Relaxed surfaces of W5Se2 (I4/mmm)

Miller indices refer to the conventional cell with roughly a = 3.2 Å, c = 23.5 Å. A slab's termination, or an adsorbate's site, needn't be the most stable one. Unless it was free, the lattice is the bulk crystal's, which may come from another functional.

A (001) slab (2 Se and 5 W atoms), relaxed in r2SCAN+rVV10:
7
Lattice="3.1606 0 0 0 3.1606 0 0 0 23.8819" pbc="T T F"
Se 0 0 7.346
W 1.58 1.58 8.781
W 0 0 10.407
W 1.58 1.58 11.941
W 0 0 13.475
W 1.58 1.58 15.1
Se 0 0 16.536
